Relaxed structures: amorphous Si69Ba31 oxynitride with 19% N

A learned potential made each cell by melting and quenching, and DFT then relaxed it at 0 K.

A cell of the glass, with its volume free (Ba12N12O50Si28), relaxed in r2SCAN+rVV10:
102
Lattice="11.6143 0 0 0 11.6143 0 0 0 11.6143" pbc="T T T"
Ba 1.73 2.198 0.311
O 7.868 6.154 0.271
Si 4.251 11.053 0.359
O 3.215 4.315 0.621
Ba 0.604 6.25 0.814
O 11.1 3.938 0.877
O 4.309 0.995 0.989
O 7.166 10.234 1.102
Ba 9.557 0.58 1.164
N 4.45 9.949 1.563
Si 7.43 6.035 1.774
O 0.584 0.646 2.065
O 5.896 6.617 2.089
O 7.515 4.491 2.265
Ba 1.771 9.788 2.27
Si 5.936 10.13 2.256
Si 4.925 1.215 2.48
O 5.668 2.661 2.495
O 5.999 0.055 2.95
Ba 3.897 5.079 2.992
O 8.036 7.013 2.992
O 0.331 7.862 3.136
Si 6.897 3.405 3.255
O 6.321 9.019 3.384
O 3.72 1.283 3.521
O 1.477 5.484 3.487
Si 6.446 7.393 3.497
O 10.445 1.734 3.633
O 7.937 2.214 3.648
Si 0.223 0.761 3.653
O 2.947 7.667 3.732
Si 1.454 7.044 3.969
O 11.417 10.89 4.171
Si 9.32 2.462 4.495
O 6.275 4.017 4.623
Ba 9.719 8.773 4.577
N 1.284 1.521 4.704
O 9.492 4.055 4.683
N 5.846 6.683 4.862
Si 2.915 1.484 4.966
O 3.474 3.029 5.406
Ba 0.713 4.068 5.536
O 1.312 7.137 5.621
O 7.909 10.424 5.72
Ba 6.213 1.016 5.821
Si 6.295 5.314 5.75
N 10.397 6.329 5.828
O 3.445 0.36 5.995
O 9.132 1.787 5.975
Si 9.379 5.085 6.042
Ba 3.904 7.842 6.225
O 7.814 5.377 6.285
Si 11.597 7.145 6.702
Ba 0.678 11.082 6.726
O 11.168 8.735 6.776
Si 3.818 3.746 6.906
N 5.254 4.899 7.031
O 9.825 3.979 7.202
N 2.457 4.589 7.346
Si 7.564 10.223 7.261
Si 9.662 2.39 7.434
O 11.156 1.775 7.723
O 7.473 8.626 7.688
O 6.179 10.944 7.677
N 4.685 2.602 7.866
N 0.489 6.527 8.167
O 8.817 10.807 8.199
Si 1.905 5.721 8.465
Ba 3.888 0.266 8.633
Si 5.482 3.919 8.568
O 3.142 6.924 8.594
N 8.662 1.916 8.714
O 1.693 9.972 8.921
O 5.591 7.411 9.076
Si 7.104 7.97 9.114
O 1.59 1.236 9.323
Si 0.015 1.416 9.345
O 6.921 3.794 9.284
Si 9.071 0.324 9.368
O 8.206 6.85 9.393
Ba 10.859 8.799 9.416
O 4.598 4.471 9.839
Si 4.123 7.47 9.761
N 10.647 0.155 9.908
Si 8.29 3.187 9.913
N 9.379 4.562 10.143
O 2.014 5.122 10.053
O 3.773 8.999 10.119
O 11.35 2.746 10.266
O 7.174 9.044 10.338
Si 2.255 9.638 10.373
Si 8.988 6.119 10.638
O 8.039 11.495 10.6
Si 3.467 5.031 10.832
O 5.461 11.085 10.851
O 3.933 6.592 11.111
O 10.206 7.009 11.148
Si 6.936 10.435 11.086
Si 10.211 3.494 11.245
O 2.801 11.024 11.221
N 8.799 2.489 11.396
O 1.309 8.822 11.371

A cell of the glass, with its volume free (Ba13N12O51Si28), relaxed in r2SCAN+rVV10:
104
Lattice="11.7394 0 0 0 11.7394 0 0 0 11.7394" pbc="T T T"
Ba 8.816 7.358 0.116
Ba 6.48 9.946 0.191
O 3.71 10.515 0.298
Ba 3.732 6.424 0.502
O 1.243 11.581 0.744
N 9.856 5.223 1.036
O 6.425 7.261 1.192
O 0.038 8.025 1.245
Ba 10.613 10.632 1.248
O 7.465 2.475 1.318
O 8.396 11.674 1.299
Ba 1.314 2.47 1.36
Si 2.631 11.108 1.385
Si 4.695 1.508 1.567
O 3.279 0.764 2.005
Si 7.521 0.979 2.06
O 8.772 8.969 2.146
N 5.881 0.349 2.15
O 4.649 2.858 2.448
O 5.353 9.303 2.471
Si 10.421 5.096 2.58
Si 5.856 7.695 2.645
O 2.116 7.17 2.706
O 2.522 10.195 2.721
O 11.089 3.579 2.795
Si 0.52 7.613 2.79
Ba 6.651 4.377 3.091
O 11.503 6.195 3.056
N 4.681 6.619 3.099
Si 5.749 10.718 3.225
O 7.9 1.403 3.568
Si 8.191 9.063 3.635
O 9.231 5.185 3.738
O 0.199 8.835 3.724
O 7.066 7.799 3.787
O 7.207 10.416 3.84
Si 3.264 7.024 3.933
O 1.205 2.335 4.126
Si 11.453 2.841 4.248
Si 3.046 10.106 4.273
O 4.557 10.924 4.318
O 10.421 1.548 4.406
O 3.353 8.555 4.625
Ba 3.536 1.796 4.818
Si 8.811 1.718 4.868
O 9.102 8.997 4.933
O 2.843 5.976 5.05
Si 9.437 4.537 5.273
N 8.41 3.224 5.422
O 11.018 3.962 5.356
O 2.27 10.95 5.381
Ba 11.251 10.432 5.498
O 8.699 0.458 5.935
Ba 7.706 7.496 6.434
O 9.199 5.581 6.452
O 4.451 3.242 6.764
N 6.344 1.2 7.15
Si 7.748 0.357 7.27
Ba 3.252 5.559 7.325
O 7.519 10.429 7.59
Ba 4.43 10.538 7.616
Si 5.486 2.502 7.764
O 5.078 7.706 7.8
O 11.568 9.948 7.977
Ba 9.397 3.458 8.165
O 8.816 0.765 8.489
O 6.357 3.822 8.524
O 11.622 7.272 8.502
O 9.353 8.672 8.523
O 11.718 2.475 8.812
Si 11.006 8.786 8.903
Si 8.073 9.605 8.896
O 0.997 4.87 9.038
N 4.672 1.854 9.141
Si 5.511 7.71 9.347
O 7.004 8.497 9.419
O 2.752 10.266 9.479
Si 0.072 6.097 9.598
Ba 0.644 0.062 9.673
Si 0.824 3.361 9.821
O 6.008 6.174 9.792
Si 5.858 4.569 9.894
O 5.541 11.13 9.911
Si 8.738 0.478 10.14
O 10.333 5.568 10.088
O 8.376 10.566 10.147
O 4.26 4.286 10.217
Si 5.614 0.936 10.285
Si 3.791 2.643 10.387
N 2.159 2.629 10.491
N 4.508 8.328 10.516
N 7.279 1.323 10.622
N 11.177 8.962 10.582
Si 3.318 9.494 10.748
N 9.1 3.305 10.813
O 10.138 0.547 10.862
O 0.904 6.621 10.903
O 11.733 3.785 11.233
O 6.585 4.04 11.237
Si 7.68 2.8 11.435
Si 10.191 4.395 11.366
Si 0.596 8.153 11.46
N 4.687 1.712 11.601
O 2.114 8.702 11.589

A cell of the glass, with its volume free (Ba13N12O51Si28), relaxed in r2SCAN+rVV10:
104
Lattice="11.8126 0 0 0 11.8126 0 0 0 11.8126" pbc="T T T"
O 10.721 7.694 0.115
Si 7.461 0.561 0.201
O 1.55 7.203 0.238
N 11.685 10.215 0.265
O 6.667 10.977 0.308
O 5.016 5.063 0.495
O 11.268 5.265 0.509
O 9.745 3.275 0.747
O 10.618 0.834 0.751
O 4.353 1.638 0.876
Si 5.071 6.582 1.036
Si 1.442 10.382 0.993
N 8.068 1.345 1.524
Si 10.969 11.235 1.53
Si 9.67 1.876 1.642
Ba 7.714 8.98 1.696
Si 2.182 7.484 1.774
N 2.38 9.2 1.837
Ba 6.933 3.956 1.895
O 3.642 6.745 1.929
O 6.347 6.75 2.018
Ba 2.512 4.145 2.054
N 0.749 11.441 2.164
Si 4.278 0.851 2.303
O 9.749 10.592 2.304
O 4.373 11.037 2.351
O 1.196 6.694 2.733
O 2.791 1.273 2.806
Si 3.401 9.883 3.102
O 5.437 1.598 3.159
N 10.195 2.031 3.215
Si 1.623 0.284 3.425
Ba 10.934 5.872 3.722
O 0.558 3.738 3.752
O 4.063 8.799 4.022
N 4.071 3.936 4.107
O 2.431 10.835 4.095
Ba 8.103 0.387 4.217
Si 11.49 2.434 4.163
O 7.627 8.966 4.176
O 7.556 4.688 4.342
O 0.794 1.19 4.443
Ba 5.275 6.392 4.441
Si 4.917 2.581 4.457
O 4.165 1.352 5.412
O 0.176 7.609 5.4
N 6.244 2.606 5.54
Si 7.494 3.788 5.683
Si 7.952 8.621 5.678
O 8.743 2.73 5.81
O 11.247 2.751 5.793
O 9.33 7.682 5.852
Ba 2.231 3.201 6.027
Ba 2.429 8.931 6.215
N 9.917 0.386 6.264
O 6.851 7.632 6.412
Si 10.841 8.078 6.372
Si 5.322 1.592 6.641
Si 9.989 2.018 6.592
O 10.822 9.672 6.684
N 8.087 10.021 6.69
O 4.267 7.228 6.821
Si 9.645 10.782 7.004
O 7.449 4.589 7.104
N 6.267 0.392 7.317
Si 5.572 7.879 7.456
O 5.431 9.557 7.473
Si 6.687 10.643 7.561
N 4.471 2.604 7.687
O 10.984 7.282 7.822
O 9.958 2.402 8.152
Ba 8.444 6.366 8.545
O 1.826 7.716 8.467
O 9.622 10.884 8.681
Ba 7.549 2.678 8.871
O 5.975 7.37 8.92
Si 0.339 7.577 8.959
Si 3.753 2.398 9.109
O 2.182 3.016 9.124
O 7.144 10.35 9.202
O 1.548 11.666 9.319
O 11.565 8.901 9.739
Ba 11.136 0.88 9.804
Ba 3.789 5.972 9.927
Si 8.563 10.694 9.89
O 0.147 6.342 10.026
N 3.918 0.915 10.097
O 4.599 3.236 10.334
O 9.224 4.723 10.44
O 11.588 3.394 10.538
Ba 4.863 9.825 10.522
Si 2.346 0.391 10.558
Si 1.417 3.248 10.612
O 8.525 0.303 10.689
O 9.231 9.562 10.885
Si 10.821 9.126 11.148
O 6.468 1.668 11.192
Si 4.866 1.848 11.186
O 1.603 1.729 11.266
O 2.081 4.47 11.325
Si 10.387 4.19 11.382
Si 0.102 6.579 11.635
O 4.958 7.695 11.687
O 2.52 11.081 11.763

A cell of the glass, with its volume free (Ba12N12O50Si28), relaxed in r2SCAN+rVV10:
102
Lattice="11.5249 0 0 0 11.5249 0 0 0 11.5249" pbc="T T T"
N 3.806 2.442 0.034
Ba 4.244 10.557 0.019
Si 10.084 10.478 0.315
Si 6.667 7.92 0.375
Si 0.91 8.778 0.502
O 0.409 7.195 0.559
N 0.894 2.782 0.669
Si 2.435 1.891 0.842
Si 5.177 2.999 0.822
N 2.073 0.256 0.923
O 10.811 0.117 1.178
O 5.184 4.68 1.196
N 7.318 6.61 1.277
O 6.566 9.276 1.316
O 9.173 9.553 1.265
Ba 8.571 2.216 1.436
O 10.039 5.67 1.622
O 7.531 0.097 1.777
Si 0.782 11.331 1.828
Si 0.096 6.22 1.85
N 1.328 5.163 2.138
Si 6.252 5.505 2.141
N 0.851 9.575 2.063
Si 7.816 10.104 2.083
Si 1.179 3.511 2.163
O 5.309 2.392 2.373
Si 8.59 6.129 2.369
N 2.59 2.57 2.571
O 7.679 4.702 2.672
O 3.912 0.159 3.14
O 11.52 7.24 3.094
Si 4.024 1.756 3.164
O 11.44 3.098 3.179
O 0.463 0.469 3.35
O 5.475 6.098 3.413
Si 0.269 8.782 3.456
N 7.828 9.6 3.69
N 8.859 6.884 3.821
O 9.491 1.51 3.916
Si 11.044 1.694 3.917
Ba 5.244 9.599 4.037
O 10.417 9.313 4.094
Ba 3.332 4.91 4.234
Si 8.936 8.503 4.281
O 1.391 8.762 4.684
O 4.181 2.195 4.777
Ba 10.556 4.986 5.011
O 6.129 0.344 5.117
Ba 2.267 0.101 5.191
O 1.233 6.094 5.234
O 0.062 1.931 5.471
Ba 8.51 11.447 5.679
Si 5.395 1.58 5.812
Si 1.192 7.555 5.837
Ba 6.794 5.979 5.873
O 8.841 8.535 5.963
O 5.403 8.355 6.206
O 6.228 2.785 6.436
O 4.224 5.644 6.495
O 11.339 7.946 6.637
O 9.387 6.11 6.899
O 2.363 7.677 6.935
O 4.503 0.853 7.045
Si 0.232 2.352 7.034
O 0.959 3.828 7.121
Si 9.739 7.672 7.079
O 2.872 10.266 7.059
O 1.317 1.239 7.538
Si 3.418 6.564 7.498
O 10.318 2.539 7.738
Si 5.401 8.514 7.788
Si 3.939 11.078 7.932
O 10.188 11.174 8.035
O 6.848 7.942 8.295
O 5.123 10.018 8.39
O 2.529 5.635 8.532
O 4.34 7.459 8.506
Si 1.67 4.255 8.59
Ba 0.761 9.777 8.646
O 2.793 3.024 8.75
N 9.571 8.171 8.672
O 8.332 1.331 8.929
O 7.797 10.277 8.888
Si 2.214 1.481 8.978
Ba 5.726 2.665 9.027
Si 9.255 2.699 9.007
O 8.308 3.96 8.961
Si 8.047 8.667 9.136
Si 9.009 11.351 9.079
N 3.261 0.253 9.297
N 0.592 4.376 9.843
O 0.919 1.591 9.954
Ba 9.646 5.866 10.08
O 10.119 2.701 10.45
Si 0.251 2.933 10.641
O 7.769 8.207 10.692
O 9.352 11.261 10.663
Ba 3.16 6.189 11.236
O 2.26 8.769 11.193
O 11.249 9.538 11.16
O 5.168 7.658 11.445
O 6.522 2.78 11.505

A cell of the glass, with its volume free (Ba13N12O51Si28), relaxed in r2SCAN+rVV10:
104
Lattice="11.5396 0 0 0 11.5396 0 0 0 11.5396" pbc="T T T"
O 6.719 3.677 0.089
O 9.385 3.45 0.31
N 10.355 7.96 0.32
O 6.786 8.226 0.312
O 4.118 8.391 0.399
Si 0.318 7.175 0.516
Si 7.357 6.851 0.95
O 9.179 10.277 0.943
O 4.177 4.141 1.099
O 4.528 0.595 1.193
Si 5.782 4.365 1.239
O 10.283 1.127 1.343
O 5.983 5.984 1.329
O 1.182 8.352 1.42
N 11.189 6.03 1.588
Si 9.751 2.663 1.768
Si 9.913 7.219 1.88
Ba 6.605 10.456 1.94
O 1.809 4.475 2.015
Si 9.977 11.207 2.044
O 8.278 2.258 2.304
N 8.323 7.066 2.283
Ba 3.488 7.297 2.413
O 11.517 10.602 2.363
Si 3.282 3.989 2.561
Si 4.446 1.156 2.714
N 10.875 3.408 2.694
O 6.312 3.84 2.662
Si 0.267 4.802 2.676
Si 0.428 9.084 2.7
O 3.383 2.414 2.802
O 10.621 8.243 3.08
N 5.962 1.294 3.447
Si 7.083 2.527 3.386
O 9.069 11.13 3.356
O 5.64 8.425 3.451
O 3.59 0.028 3.607
O 3.883 5.025 3.627
O 1.603 9.046 3.81
N 0.483 5.547 4.189
Ba 6.51 5.884 4.28
O 9.053 5.506 4.708
N 7.752 3.048 4.845
Ba 0.091 1.742 4.885
Si 5.364 8.785 5.008
Ba 8.999 9.159 5.02
Si 10.683 5.521 5.138
O 3.7 8.173 5.215
Si 3.994 11.33 5.166
O 2.301 3.06 5.327
Si 2.279 9.022 5.293
N 5.337 10.389 5.45
Si 8.775 4.075 5.621
O 2.646 10.514 5.776
O 10.435 4.009 5.885
O 6.362 7.902 5.937
O 10.781 10.937 5.91
O 4.116 1.161 6.058
Ba 2.609 5.446 6.063
O 10.602 6.83 6.154
Ba 7.05 0.861 6.309
O 1.321 8.216 6.279
Si 2.993 2.299 6.556
O 8.103 4.689 7.025
O 1.733 1.417 7.148
Si 0.063 7.622 7.197
Si 10.857 10.559 7.461
O 8.96 2.293 7.634
O 10.658 8.914 7.553
O 5.226 5.504 7.669
N 3.542 3.314 7.767
O 7.25 9.877 7.983
Si 7.924 3.403 8.109
Ba 4.459 9.574 8.079
N 6.342 2.857 8.158
Si 5.037 3.869 8.212
O 9.523 11.103 8.225
Ba 7.826 7.239 8.292
O 0.578 11.093 8.319
N 0.591 6.638 8.38
Si 1.737 0.694 8.614
O 3.162 0.086 9.059
O 3.064 6.211 9.063
Si 8.216 10.523 9.087
Si 4.693 6.092 9.165
Si 1.774 7.221 9.391
O 2.286 8.717 9.421
O 8.416 4.069 9.551
N 5.504 7.424 9.644
O 1.229 1.705 9.78
O 4.819 4.545 9.809
O 7.781 0.245 9.972
Ba 10.199 1.417 9.981
O 8.853 9.299 10.024
Ba 5.448 1.118 10.328
Ba 2.241 3.944 10.417
O 5.425 10.058 10.477
O 11.209 10.428 10.862
O 1.37 6.658 10.955
Si 5.382 8.513 10.952
Si 8.176 4.274 11.123
Si 9.976 9.506 11.223
O 8.089 5.885 11.341
Ba 2.348 10.426 11.342

A cell of the glass, with its volume free (Ba12N12O50Si28), relaxed in r2SCAN+rVV10:
102
Lattice="11.6281 0 0 0 11.6281 0 0 0 11.6281" pbc="T T T"
Ba 10.08 2.552 0.094
O 4.34 10.103 0.232
Si 3.366 11.417 0.241
O 7.056 6.133 0.291
Ba 0.126 8.774 0.295
O 1.838 11.098 0.33
O 5.841 1.969 0.843
O 2.353 7.603 0.957
O 4.592 6.123 1.08
O 0.594 2.921 1.302
Si 6.025 6.803 1.313
O 5.943 8.425 1.298
N 8.661 0.566 1.419
O 2.407 4.899 1.508
Si 10.248 5.715 1.486
Si 3.068 6.38 1.633
N 9.708 7.278 1.644
O 3.84 0.523 1.665
O 9.335 4.43 1.845
Si 1.104 4.175 2.133
Si 5.255 1.18 2.158
O 0.016 5.385 2.424
O 1.022 9.789 2.537
Ba 1.144 0.714 2.558
Ba 7.195 3.808 2.648
O 6.287 0.062 2.733
Si 8.037 11.358 2.737
O 6.517 6.373 2.796
Si 9.225 8.334 2.837
N 8.402 9.76 2.856
Ba 4.116 9.557 3.181
O 4.845 2.269 3.314
O 3.325 6.672 3.285
O 1.581 3.508 3.594
O 10.631 8.542 3.776
Si 0.493 9.162 3.869
O 8.513 7.511 4.13
O 8.48 0.447 4.236
Si 7.152 6.658 4.279
O 2.653 11.242 4.445
N 1.455 7.991 4.719
Si 2.664 6.813 4.758
O 6.768 2.292 4.903
O 7.601 5.246 4.857
Si 5.138 2.485 4.973
Ba 10.516 6.018 5.027
O 6.112 7.614 5.026
Si 1.414 3.898 5.159
N 0.316 10.192 5.296
O 2.027 5.421 5.358
Si 7.814 1.22 5.531
O 4.86 3.905 5.612
O 11.56 3.767 5.697
Ba 9.235 9.787 5.763
Si 1.834 10.892 5.751
N 4.463 1.193 5.9
O 3.771 7.281 5.874
N 4.997 9.866 5.893
O 2.348 2.968 6.116
Si 5.133 8.239 6.181
Si 0.891 8.723 6.229
O 6.927 0.083 6.353
O 8.811 2.024 6.461
Si 5.257 11.374 6.571
Si 3.055 1.652 6.733
O 1.83 0.555 6.776
O 2.175 9.613 6.808
N 11.475 7.781 6.982
O 9.162 6.563 7.248
Ba 7.628 4.511 7.261
Ba 11.025 1.936 7.611
O 5.788 7.773 7.602
Ba 3.625 4.913 7.775
O 10.069 11.181 7.927
Si 10.263 7.42 8.065
N 4.895 11.457 8.241
O 3.349 2.082 8.298
O 9.578 8.789 8.694
Ba 7.272 10.149 8.798
O 3.698 7.078 8.972
Si 4.417 1.118 9.162
Si 5.311 7.214 9.156
Si 10.371 10.251 9.235
N 6.008 5.656 9.332
O 10.923 6.573 9.312
O 10.608 3.827 9.403
Ba 2.816 9.428 9.352
O 0.272 9.846 9.525
O 5.494 2.229 9.726
Si 10.273 5.272 10.02
O 8.641 5.436 9.96
N 5.741 8.482 10.164
O 3.686 0.647 10.538
Si 7.116 5.301 10.518
N 9.51 10.769 10.606
O 7.681 1.149 10.651
Si 6.517 2.224 10.983
O 7.138 3.714 11.087
O 6.925 10.497 11.531
O 10.785 5.38 11.572
Si 5.779 9.333 11.552
Si 8.335 11.442 11.559
